Relaxed structures: Au(111) on SnO2(110) (rutile structure)

The metal film is strained to fit the substrate, and the learned potential PET-MAD placed it. DFT then relaxed the substrate's upper half and the film's two nearest planes, with the rest of the film rigid.

The strained film alone (48 Au atoms), relaxed in r2SCAN+rVV10:
48
Lattice="-6.7118 3.1974 0 -6.7118 -9.5923 0 0 0 29.6572" pbc="T T F"
Au -6.338 -7.091 16.78
Au -9.133 -6.816 16.785
Au -11.933 -6.549 16.788
Au -4.663 -4.682 16.773
Au -7.462 -4.426 16.759
Au -10.258 -4.153 16.779
Au -2.982 -2.273 16.782
Au -5.781 -2.02 16.783
Au -8.582 -1.754 16.774
Au -1.308 0.111 16.789
Au -4.108 0.389 16.787
Au -6.904 0.644 16.793
Au -6.55 -8.72 19.204
Au -4.865 -6.319 19.2
Au -7.67 -6.05 19.205
Au -10.464 -5.79 19.198
Au -3.198 -3.922 19.193
Au -5.992 -3.66 19.195
Au -8.79 -3.389 19.195
Au -1.525 -1.526 19.211
Au -4.319 -1.259 19.197
Au -7.116 -0.999 19.198
Au -2.637 1.138 19.199
Au -5.435 1.406 19.208
Au -7.91 -7.692 21.575
Au -10.707 -7.426 21.575
Au -6.232 -5.294 21.575
Au -9.029 -5.028 21.575
Au -11.825 -4.761 21.575
Au -4.554 -2.896 21.575
Au -7.351 -2.63 21.575
Au -10.148 -2.363 21.575
Au -2.876 -0.498 21.575
Au -5.673 -0.231 21.575
Au -8.47 0.035 21.575
Au -6.792 2.433 21.575
Au -6.419 -6.982 23.942
Au -9.215 -6.715 23.942
Au -12.012 -6.449 23.942
Au -4.741 -4.584 23.942
Au -7.537 -4.317 23.942
Au -10.334 -4.051 23.942
Au -3.063 -2.186 23.942
Au -5.859 -1.919 23.942
Au -8.656 -1.653 23.942
Au -1.385 0.213 23.942
Au -4.181 0.479 23.942
Au -6.978 0.746 23.942

The substrate's slab alone (48 O and 24 Sn atoms), relaxed in r2SCAN+rVV10:
72
Lattice="-6.7118 3.1974 0 -6.7118 -9.5923 0 0 0 29.6572" pbc="T T F"
O -10.069 -6.395 5.5
O -10.069 -3.197 5.5
O -3.357 -3.197 5.5
O -3.357 0 5.5
O -7.956 -7.994 6.657
O -12.18 -4.796 6.657
Sn -10.068 -4.796 6.673
O -7.956 -4.796 6.657
O -5.468 -4.796 6.657
Sn -3.356 -4.796 6.673
O -7.956 -1.599 6.657
O -5.468 -1.599 6.657
Sn -3.356 -1.599 6.673
O -1.244 -1.599 6.657
O -5.468 1.599 6.657
Sn -3.356 1.599 6.673
Sn -6.712 -6.395 6.886
Sn -6.712 -3.198 6.886
Sn -6.712 0 6.886
Sn 0 0 6.886
O -10.067 -6.395 8.12
O -10.067 -3.198 8.12
O -3.355 -3.198 8.12
O -3.355 0 8.12
O -6.712 -6.395 8.879
O -6.712 -3.197 8.879
O -6.712 0 8.879
O 0 0 8.879
O -8.764 -7.994 10.178
Sn -6.712 -7.994 10.178
Sn -10.068 -6.395 10.178
O -11.371 -4.796 10.178
O -8.764 -4.796 10.178
Sn -6.712 -4.796 10.178
O -4.66 -4.796 10.178
Sn -10.068 -3.197 10.178
Sn -3.356 -3.197 10.178
O -8.764 -1.599 10.178
Sn -6.712 -1.599 10.178
O -4.66 -1.599 10.178
O -2.052 -1.599 10.178
Sn -3.356 0 10.178
Sn -6.712 1.599 10.178
O -4.66 1.599 10.178
O -6.712 -6.395 11.476
O -6.712 -3.197 11.476
O -6.712 0 11.476
O 0 0 11.476
O -10.069 -6.395 12.235
O -10.069 -3.197 12.235
O -3.357 -3.197 12.235
O -3.357 0 12.235
Sn -6.713 -6.395 13.468
Sn -6.713 -3.197 13.468
Sn -6.713 0 13.468
Sn -0.001 0 13.468
O -7.957 -7.994 13.697
O -12.181 -4.796 13.698
Sn -10.069 -4.796 13.682
O -7.957 -4.796 13.697
O -5.469 -4.796 13.698
Sn -3.357 -4.796 13.682
O -7.957 -1.599 13.697
O -5.469 -1.599 13.698
Sn -3.357 -1.599 13.682
O -1.246 -1.599 13.697
O -5.469 1.599 13.698
Sn -3.357 1.599 13.682
O -10.068 -6.395 14.854
O -10.068 -3.197 14.854
O -3.357 -3.197 14.854
O -3.357 0 14.854

The strained film alone (48 Au atoms), relaxed in r2SCAN+rVV10:
48
Lattice="-6.7118 3.1974 0 -6.7118 -9.5923 0 0 0 29.6572" pbc="T T F"
Au -6.343 -7.07 16.912
Au -9.139 -6.804 16.912
Au -11.936 -6.537 16.912
Au -4.665 -4.672 16.912
Au -7.462 -4.406 16.912
Au -10.258 -4.139 16.912
Au -2.987 -2.274 16.912
Au -5.784 -2.007 16.912
Au -8.58 -1.741 16.912
Au -1.309 0.124 16.912
Au -4.106 0.391 16.912
Au -6.902 0.657 16.912
Au -6.518 -8.732 19.336
Au -4.841 -6.334 19.336
Au -7.637 -6.067 19.336
Au -10.434 -5.801 19.336
Au -3.163 -3.935 19.336
Au -5.959 -3.669 19.336
Au -8.756 -3.403 19.336
Au -1.485 -1.537 19.336
Au -4.281 -1.271 19.336
Au -7.078 -1.004 19.336
Au -2.603 1.127 19.336
Au -5.4 1.394 19.336
Au -7.849 -7.722 21.711
Au -10.646 -7.456 21.711
Au -6.171 -5.324 21.711
Au -8.968 -5.058 21.711
Au -11.764 -4.791 21.711
Au -4.493 -2.926 21.711
Au -7.29 -2.66 21.711
Au -10.086 -2.393 21.711
Au -2.815 -0.528 21.711
Au -5.612 -0.262 21.711
Au -8.409 0.005 21.711
Au -6.731 2.403 21.711
Au -6.358 -7.012 24.079
Au -9.154 -6.745 24.079
Au -11.951 -6.479 24.079
Au -4.68 -4.614 24.079
Au -7.476 -4.347 24.079
Au -10.273 -4.081 24.079
Au -3.002 -2.216 24.079
Au -5.798 -1.949 24.079
Au -8.595 -1.683 24.079
Au -1.324 0.182 24.079
Au -4.12 0.449 24.079
Au -6.917 0.715 24.079
